Relaxed surfaces of AgPd7O12 (P2/m)

Miller indices refer to the conventional cell with roughly a = 6.2 Å, b = 3.1 Å, c = 12.5 Å, beta = 108.5°. A slab's termination, or an adsorbate's site, needn't be the most stable one. Unless it was free, the lattice is the bulk crystal's, which may come from another functional.

A (001) slab (1 Ag, 12 O and 7 Pd atoms, net moment 1.8 μB), relaxed in r2SCAN with the first 8 atoms held:
20
Lattice="3.0736 0 0 0 6.2496 0 0 0 24.767" pbc="T T F"
O 0 5.401 10.769
Pd 0 1.056 11.217
Pd 1.537 4.197 11.189
O 0 2.979 11.62
O 0 0.834 13.176
O 1.537 4.485 13.174
Pd 1.537 0 14.168
Ag 0 3.125 14.168
O 0 2.725 7.214
O 1.537 0.004 7.543
Pd 1.537 2.011 8.244
Pd 0 5.146 8.274
O 1.537 3.96 9.063
O 0 1.262 9.283
O 1.537 1.8 15.149
O 0 5.4 15.181
Pd 0 5.231 17.135
Pd 1.537 2.039 17.251
O 0 3.316 17.373
O 0 0.823 17.647

A (11-2) slab (4 Ag, 48 O and 28 Pd atoms, net moment 3.6 μB), relaxed in r2SCAN:
80
Lattice="6.9645 0 0 0.6777 12.4389 0 0 0 23.705" pbc="T T F"
O 1.573 3.732 7.211
O 3.084 6.149 7.186
O 5.551 9.82 7.298
O 7.006 12.372 7.267
O 7.045 6.425 7.429
O 4.085 12.432 7.415
Ag 1.478 1.194 7.734
Pd 4.964 1.134 7.908
Pd 3.25 4.385 7.909
Pd 6.858 4.395 7.88
Pd 1.831 7.373 7.922
Pd 5.387 7.426 7.944
Pd 3.881 10.527 7.946
Pd 7.213 10.575 7.966
O 6.591 2.369 8.208
O 3.524 2.499 8.544
O 3.664 8.423 8.508
O 5.027 5.075 8.557
O 0.519 8.746 8.635
O 2.036 11.211 8.58
O 4.998 0.839 9.892
O 7.2 4.517 9.91
O 1.825 7.002 9.971
O 4.161 10.713 9.956
O 1.993 0.9 10.098
O 5.709 7.225 10.105
Ag 0.114 2.081 10.482
Pd 3.566 2.083 10.519
Pd 5.436 5.189 10.528
Pd 2.405 11.416 10.546
Pd 5.873 11.433 10.54
Pd 1.966 5.165 10.552
Pd 0.462 8.293 10.569
Pd 3.95 8.274 10.558
O 5.172 3.246 10.952
O 2.197 9.344 11.098
O 2.153 3.321 11.207
O 3.685 5.834 11.203
O 6.068 9.606 11.199
O 7.598 12.103 11.206
O 3.637 1.68 12.498
O 5.835 5.336 12.499
O 7.364 7.833 12.506
O 2.783 11.605 12.502
O 4.27 8.095 12.607
O 0.618 1.754 12.753
Pd 6.006 9.146 13.136
Pd 2.518 9.166 13.147
Pd 2.224 2.917 13.186
Ag 5.676 2.919 13.223
Pd 0.594 6.007 13.165
Pd 4.063 6.023 13.159
Pd 1.032 12.25 13.177
Pd 4.502 12.274 13.153
O 3.797 4.1 13.607
O 0.759 10.214 13.6
O 2.306 6.727 13.749
O 4.643 10.437 13.734
O 5.555 0.484 13.794
O 0.792 4.162 13.813
O 4.432 6.229 15.124
O 5.949 8.693 15.07
O 1.441 12.365 15.148
O 2.266 2.501 15.161
O 2.804 9.016 15.197
O 6.164 2.631 15.497
Pd 6.22 6.864 15.739
Pd 2.54 0.616 15.796
Pd 5.896 0.605 15.825
Pd 0.827 3.867 15.797
Pd 2.587 6.913 15.759
Pd 1.08 10.013 15.761
Pd 4.636 10.066 15.782
Ag 4.312 3.807 15.971
O 2.383 5.007 16.289
O 6.388 11.014 16.276
O 6.427 5.067 16.438
O 0.916 7.619 16.407
O 4.217 1.269 16.494
O 3.383 11.29 16.519

A (101) slab (3 Ag, 36 O and 21 Pd atoms, net moment 4.4 μB), relaxed in r2SCAN with the first 22 atoms held:
60
Lattice="3.0736 0 0 0 15.662 0 0 0 28.3532" pbc="T T F"
O 0 11.787 11.69
O 1.537 6.459 11.931
Pd 1.537 0 12.281
O 0 1.296 12.264
Pd 0 7.831 12.281
O 0 14.366 12.298
O 1.537 9.203 12.631
O 0 3.875 12.872
Pd 0 12.738 13.41
Pd 1.537 4.998 13.512
O 0 6.102 14.149
O 1.537 0.4 14.267
O 0 11.137 14.521
Ag 0 2.041 14.647
Pd 1.537 9.873 14.647
O 0 8.608 14.773
O 1.537 3.683 15.027
O 0 13.643 15.145
Pd 1.537 14.747 15.782
Pd 0 7.007 15.884
O 0 0.208 16.422
O 1.537 10.542 16.663
O 1.537 2.465 7.355
O 0 10.219 7.484
O 0 12.727 7.463
Pd 1.537 11.516 7.598
Pd 0 3.707 7.764
O 1.537 5.013 8.027
O 0 15.646 8.034
Pd 0 8.665 8.612
Pd 1.537 0.969 8.766
O 0 2.034 9.475
O 1.537 12.002 9.531
O 0 7.028 9.685
Ag 0 13.707 9.772
Pd 1.537 5.783 9.914
O 0 4.55 10.141
O 1.537 15.248 10.264
O 0 9.543 10.381
Pd 1.537 10.667 11.043
Pd 0 2.93 11.184
Pd 1.537 4.125 17.008
O 0 5.4 16.981
Pd 0 11.942 16.96
O 0 2.822 17.063
O 1.537 13.247 17.236
O 0 7.998 17.534
Pd 0 1.192 18.178
Pd 1.537 9.025 18.246
O 1.537 4.684 18.991
O 0 9.896 19.179
O 0 15.225 19.219
Ag 0 6.23 19.427
O 1.537 7.618 19.643
Pd 0 11.747 19.669
O 0 2.185 19.878
Pd 1.537 14.277 19.991
Pd 1.537 3.342 20.42
O 0 13.306 20.801
O 0 4.337 21.156

A (001) slab (1 Ag, 12 O and 7 Pd atoms), relaxed in RPBE with the first 10 atoms held:
20
Lattice="3.1531 0 0 0 6.3661 0 0 0 24.954" pbc="T T F"
O 0 2.683 5.958
O 1.577 6.296 6.307
Pd 1.577 1.995 6.998
Pd 0 5.199 7.041
O 1.577 4.027 7.817
O 0 1.267 8.066
O 0 5.47 9.59
Pd 0 1.045 10.027
Pd 1.577 4.25 10.016
O 0 3.006 10.438
O 0 0.83 12.017
O 1.577 4.545 12.102
Ag 0 3.188 13.029
Pd 1.577 0.043 13.058
O 1.577 1.92 14.019
O 0 5.588 14.111
Pd 0 5.434 16.094
Pd 1.577 2.186 16.221
O 0 3.492 16.374
O 0 0.941 16.612

A (001) slab (1 Ag, 12 O and 7 Pd atoms), relaxed in RPBE with the first 10 atoms held:
20
Lattice="3.1531 0 0 0 6.3661 0 0 0 24.954" pbc="T T F"
O 0 0.88 5.856
O 0 3.43 6.091
Pd 1.577 2.124 6.248
Pd 0 5.372 6.373
O 1.577 1.869 8.419
O 0 5.526 8.362
Pd 1.577 0 9.407
Ag 0 3.183 9.407
O 0 0.826 10.432
O 1.577 4.538 10.391
O 0 2.996 12.034
Pd 0 1.034 12.428
Pd 1.577 4.238 12.45
O 0 5.465 12.855
O 0 1.249 14.391
O 1.577 4.017 14.641
Pd 0 5.188 15.419
Pd 1.577 1.978 15.458
O 1.577 6.287 16.151
O 0 2.659 16.501

A (001) slab with OH added as an adsorbate (2 Ag, 1 H, 25 O and 14 Pd atoms), relaxed in RPBE with the first 20 atoms held:
42
Lattice="6.3063 0 0 0 6.3661 0 0 0 24.954" pbc="T T F"
O 0 2.683 5.958
O 3.153 2.683 5.958
O 1.577 6.296 6.307
O 4.73 6.296 6.307
Pd 1.577 1.995 6.998
Pd 4.73 1.995 6.998
Pd 0 5.199 7.041
Pd 3.153 5.199 7.041
O 1.577 4.027 7.817
O 4.73 4.027 7.817
O 0 1.267 8.066
O 3.153 1.267 8.066
O 0 5.47 9.59
O 3.153 5.47 9.59
Pd 0 1.045 10.027
Pd 3.153 1.045 10.027
Pd 1.577 4.25 10.016
Pd 4.73 4.25 10.016
O 0 3.006 10.438
O 3.153 3.006 10.438
O 0.018 0.827 12.014
O 3.135 0.828 12.015
O 1.576 4.539 12.097
O 4.73 4.549 12.077
Pd 4.73 0.039 13.046
Ag 0 3.2 13.024
Ag 3.154 3.202 13.023
Pd 1.576 0.019 13.071
O 1.577 1.863 14.003
O 4.731 1.873 13.971
O 3.21 5.605 14.119
O 6.25 5.605 14.119
O 0.029 3.418 15.698
O 3.125 3.419 15.699
Pd 1.577 2.155 16.087
Pd 4.73 2.151 16.096
Pd 0.163 5.386 16.129
Pd 2.99 5.388 16.128
O 0.027 0.953 16.605
O 3.127 0.953 16.605
O 1.575 5.004 17.75
H 1.575 5.804 18.306

A (001) slab with OH added as an adsorbate (2 Ag, 1 H, 25 O and 14 Pd atoms), relaxed in RPBE with the first 20 atoms held:
42
Lattice="6.3063 0 0 0 6.3661 0 0 0 24.954" pbc="T T F"
O 0 2.683 5.958
O 3.153 2.683 5.958
O 1.577 6.296 6.307
O 4.73 6.296 6.307
Pd 1.577 1.995 6.998
Pd 4.73 1.995 6.998
Pd 0 5.199 7.041
Pd 3.153 5.199 7.041
O 1.577 4.027 7.817
O 4.73 4.027 7.817
O 0 1.267 8.066
O 3.153 1.267 8.066
O 0 5.47 9.59
O 3.153 5.47 9.59
Pd 0 1.045 10.027
Pd 3.153 1.045 10.027
Pd 1.577 4.25 10.016
Pd 4.73 4.25 10.016
O 0 3.006 10.438
O 3.153 3.006 10.438
O 3.153 0.812 12.017
O 6.305 0.837 12.025
O 1.575 4.543 12.081
O 4.731 4.543 12.081
Ag 3.151 3.168 12.986
Ag 6.304 3.196 13.044
Pd 1.572 0.015 13.059
Pd 4.731 0.014 13.059
O 1.614 1.864 14.018
O 4.686 1.863 14.018
O 0 5.578 14.107
O 3.151 5.557 14.106
O 6.296 3.376 15.677
Pd 1.569 2.124 16.102
Pd 4.719 2.124 16.102
Pd 6.29 5.343 16.12
Pd 3.148 5.386 16.11
O 3.144 3.429 16.266
O 6.296 0.912 16.548
O 3.145 0.911 16.602
O 6.236 4.869 18.039
H 6.236 5.714 18.525

A (001) slab (2 Ag, 24 O and 14 Pd atoms), relaxed in RPBE with the first 20 atoms held:
40
Lattice="6.3063 0 0 0 6.3661 0 0 0 24.954" pbc="T T F"
O 0 2.683 5.958
O 3.153 2.683 5.958
O 1.577 6.296 6.307
O 4.73 6.296 6.307
Pd 1.577 1.995 6.998
Pd 4.73 1.995 6.998
Pd 0 5.199 7.041
Pd 3.153 5.199 7.041
O 1.577 4.027 7.817
O 4.73 4.027 7.817
O 0 1.267 8.066
O 3.153 1.267 8.066
O 0 5.47 9.59
O 3.153 5.47 9.59
Pd 0 1.045 10.027
Pd 3.153 1.045 10.027
Pd 1.577 4.25 10.016
Pd 4.73 4.25 10.016
O 0 3.006 10.438
O 3.153 3.006 10.438
O 0.001 0.827 12.017
O 3.154 0.827 12.018
O 1.578 4.543 12.1
O 4.729 4.543 12.1
Ag 0.001 3.183 13.031
Ag 3.154 3.18 13.029
Pd 1.577 0.036 13.057
Pd 4.731 0.036 13.057
O 1.575 1.908 14.02
O 4.734 1.908 14.02
O 0.001 5.578 14.106
O 3.154 5.579 14.111
Pd 0.001 5.411 16.088
Pd 3.154 5.415 16.094
Pd 1.578 2.165 16.22
Pd 4.73 2.165 16.22
O 0.001 3.469 16.363
O 3.154 3.472 16.376
O 0.001 0.919 16.609
O 3.154 0.922 16.615

A (001) slab with O2H added as an adsorbate (2 Ag, 1 H, 26 O and 14 Pd atoms), relaxed in RPBE with the first 20 atoms held:
43
Lattice="6.3063 0 0 0 6.3661 0 0 0 24.954" pbc="T T F"
O 0 2.683 5.958
O 3.153 2.683 5.958
O 1.577 6.296 6.307
O 4.73 6.296 6.307
Pd 1.577 1.995 6.998
Pd 4.73 1.995 6.998
Pd 0 5.199 7.041
Pd 3.153 5.199 7.041
O 1.577 4.027 7.817
O 4.73 4.027 7.817
O 0 1.267 8.066
O 3.153 1.267 8.066
O 0 5.47 9.59
O 3.153 5.47 9.59
Pd 0 1.045 10.027
Pd 3.153 1.045 10.027
Pd 1.577 4.25 10.016
Pd 4.73 4.25 10.016
O 0 3.006 10.438
O 3.153 3.006 10.438
O 3.164 0.828 12.017
O 6.297 0.825 12.016
O 4.73 4.544 12.093
O 1.579 4.553 12.08
Ag 0.004 3.202 13.019
Ag 3.155 3.209 13.025
Pd 1.581 0.04 13.057
Pd 4.73 0.026 13.069
O 1.575 1.876 13.979
O 4.742 1.866 13.997
O 0.035 5.601 14.121
O 3.123 5.618 14.127
O 3.167 3.419 15.663
O 6.29 3.43 15.7
Pd 1.584 2.164 16.089
Pd 4.725 2.173 16.081
Pd 3.283 5.385 16.145
Pd 6.198 5.405 16.115
O 3.179 0.975 16.605
O 6.292 0.977 16.603
O 3.894 4.851 18.018
O 5.345 5.146 18.14
H 5.327 6.072 18.468

A (001) slab with O2H added as an adsorbate (2 Ag, 1 H, 26 O and 14 Pd atoms), relaxed in RPBE with the first 20 atoms held:
43
Lattice="6.3063 0 0 0 6.3661 0 0 0 24.954" pbc="T T F"
O 0 2.683 5.958
O 3.153 2.683 5.958
O 1.577 6.296 6.307
O 4.73 6.296 6.307
Pd 1.577 1.995 6.998
Pd 4.73 1.995 6.998
Pd 0 5.199 7.041
Pd 3.153 5.199 7.041
O 1.577 4.027 7.817
O 4.73 4.027 7.817
O 0 1.267 8.066
O 3.153 1.267 8.066
O 0 5.47 9.59
O 3.153 5.47 9.59
Pd 0 1.045 10.027
Pd 3.153 1.045 10.027
Pd 1.577 4.25 10.016
Pd 4.73 4.25 10.016
O 0 3.006 10.438
O 3.153 3.006 10.438
O 3.175 0.822 12.017
O 6.284 0.824 12.018
O 4.731 4.531 12.098
O 1.576 4.558 12.062
Pd 1.575 0.033 13.04
Ag 3.145 3.19 13.025
Ag 6.304 3.191 13.028
Pd 4.728 0 13.078
O 1.574 1.857 13.955
O 4.71 1.805 14.063
O 0.048 5.604 14.122
O 3.107 5.593 14.113
O 6.272 3.391 15.63
O 3.135 3.41 15.658
Pd 1.553 2.118 16.082
Pd 4.705 2.168 16.084
Pd 6.128 5.339 16.114
Pd 3.237 5.369 16.122
O 3.138 0.931 16.614
O 6.258 0.927 16.621
O 4.886 4.851 17.817
O 4.768 3.41 18.105
H 5.628 3.227 18.537

A (001) slab (2 Ag, 24 O and 14 Pd atoms), relaxed in RPBE with the first 20 atoms held:
40
Lattice="6.3063 0 0 0 6.3661 0 0 0 24.954" pbc="T T F"
O 0 2.683 5.958
O 3.153 2.683 5.958
O 1.577 6.296 6.307
O 4.73 6.296 6.307
Pd 1.577 1.995 6.998
Pd 4.73 1.995 6.998
Pd 0 5.199 7.041
Pd 3.153 5.199 7.041
O 1.577 4.027 7.817
O 4.73 4.027 7.817
O 0 1.267 8.066
O 3.153 1.267 8.066
O 0 5.47 9.59
O 3.153 5.47 9.59
Pd 0 1.045 10.027
Pd 3.153 1.045 10.027
Pd 1.577 4.25 10.016
Pd 4.73 4.25 10.016
O 0 3.006 10.438
O 3.153 3.006 10.438
O 0 0.832 12.007
O 3.153 0.832 12.007
O 1.577 4.539 12.114
O 4.73 4.538 12.114
Ag 0 3.215 13.05
Pd 1.577 0.063 13.057
Pd 4.73 0.062 13.057
Ag 3.153 3.216 13.05
O 1.577 1.916 13.972
O 4.73 1.915 13.972
O 0 5.653 14.124
O 3.153 5.653 14.124
O 0.001 3.505 15.846
O 3.154 3.505 15.847
Pd 0.001 5.488 16.145
Pd 3.153 5.489 16.145
Pd 1.577 2.245 16.203
Pd 4.73 2.246 16.203
O 0.001 1.013 16.685
O 3.154 1.014 16.685
